Relaxed surfaces of HfZrAg2Ga2 (P-6m2)

Miller indices refer to the conventional cell with roughly a = 4.3 Å, c = 6.8 Å. A slab's termination, or an adsorbate's site, needn't be the most stable one. Unless it was free, the lattice is the bulk crystal's, which may come from another functional.

A (0001) slab (12 Ag, 12 Ga, 6 Hf and 6 Zr atoms), relaxed in r2SCAN:
36
Lattice="4.4786 0 0 0 7.7571 0 0 0 33.704" pbc="T T F"
Zr 0 7.754 7.847
Ag 2.239 6.407 8.975
Ga 2.239 1.274 9.117
Ag 0 2.623 9.082
Ga 0 5.183 9.289
Hf 2.239 3.897 10.51
Hf 0 7.749 10.669
Ga 2.239 1.309 12.081
Ga 0 5.169 12.127
Ag 0 2.598 12.202
Ag 2.239 6.459 12.262
Zr 0 0.029 13.732
Zr 2.239 3.854 13.703
Ag 0 2.59 15.317
Ag 2.239 6.459 15.287
Ga 2.239 1.288 15.368
Ga 0 5.176 15.398
Hf 2.239 3.876 16.836
Hf 0 7.754 16.868
Ga 2.239 1.298 18.306
Ga 0 5.167 18.336
Ag 0 2.581 18.417
Ag 2.239 6.468 18.387
Zr 2.239 3.907 19.972
Zr 0 7.733 20.001
Ag 0 2.58 21.442
Ag 2.239 6.477 21.502
Ga 2.239 1.291 21.577
Ga 0 5.187 21.623
Hf 2.239 3.871 23.035
Hf 0 0.018 23.194
Ga 2.239 1.305 24.415
Ga 0 5.152 24.587
Ag 2.239 6.501 24.622
Ag 0 2.528 24.729
Zr 2.239 3.875 25.857

A (10-13) slab (24 Ag, 24 Ga, 12 Hf and 12 Zr atoms), relaxed in r2SCAN with the first 28 atoms held:
72
Lattice="8.9572 0 0 2.2393 13.2008 0 0 0 25.991" pbc="T T F"
Zr 2.239 7.836 11.164
Zr 6.718 7.836 11.164
Ag 2.239 10.841 11.298
Ag 6.718 10.841 11.298
Ga 4.479 9.761 12.02
Ga 8.957 9.761 12.02
Hf 4.479 12.727 12.08
Hf 8.957 12.727 12.08
Ag 2.239 2.551 12.251
Ag 6.718 2.551 12.251
Ga 4.479 1.352 12.75
Ga 8.957 1.352 12.75
Zr 4.479 4.417 12.995
Zr 8.957 4.417 12.995
Ag 4.479 7.422 13.13
Ag 8.957 7.422 13.13
Ga 2.239 6.342 13.852
Ga 6.718 6.342 13.852
Hf 2.239 9.308 13.911
Hf 6.718 9.308 13.911
Ag 2.239 12.333 14.083
Ag 6.718 12.333 14.083
Ga 4.479 11.134 14.582
Ga 8.957 11.134 14.582
Zr 2.239 0.998 14.827
Zr 6.718 0.998 14.827
Ag 2.239 4.004 14.961
Ag 6.718 4.004 14.961
Zr 8.958 1.744 7.75
Ag 4.477 4.635 7.787
Ag 8.957 4.749 7.776
Ga 2.211 3.436 8.413
Ga 6.744 3.435 8.415
Hf 2.264 6.3 8.572
Hf 6.691 6.297 8.571
Ag 2.229 9.372 8.683
Ag 6.725 9.364 8.687
Ga 8.955 8 8.821
Ga 4.478 8.049 8.912
Ag 2.27 0.98 9.389
Ag 6.686 0.979 9.386
Zr 4.491 11.064 9.449
Zr 8.943 11.058 9.446
Ga 2.237 13.007 9.881
Hf 4.478 2.818 10.122
Ga 6.719 13.143 10.207
Hf 8.957 2.919 10.307
Ag 4.478 5.956 10.525
Ag 8.957 5.981 10.519
Ga 2.249 4.744 10.961
Ga 6.708 4.746 10.964
Ga 8.957 2.801 15.476
Ga 4.479 2.859 15.593
Hf 4.479 5.864 15.702
Hf 8.955 5.931 15.838
Ag 8.963 8.855 15.915
Ag 4.473 8.974 16.068
Ga 2.252 7.69 16.436
Ga 6.705 7.697 16.441
Zr 2.22 10.838 16.6
Zr 6.745 10.797 16.597
Ag 4.478 0.507 16.853
Ag 8.957 0.647 17.037
Ga 4.467 12.462 17.199
Ga 8.968 12.475 17.232
Hf 2.323 2.407 17.462
Hf 6.637 2.403 17.46
Ag 2.186 5.329 17.693
Ag 6.77 5.33 17.694
Ga 8.957 3.914 17.997
Ga 4.479 4.104 18.156
Zr 4.476 7.041 18.219
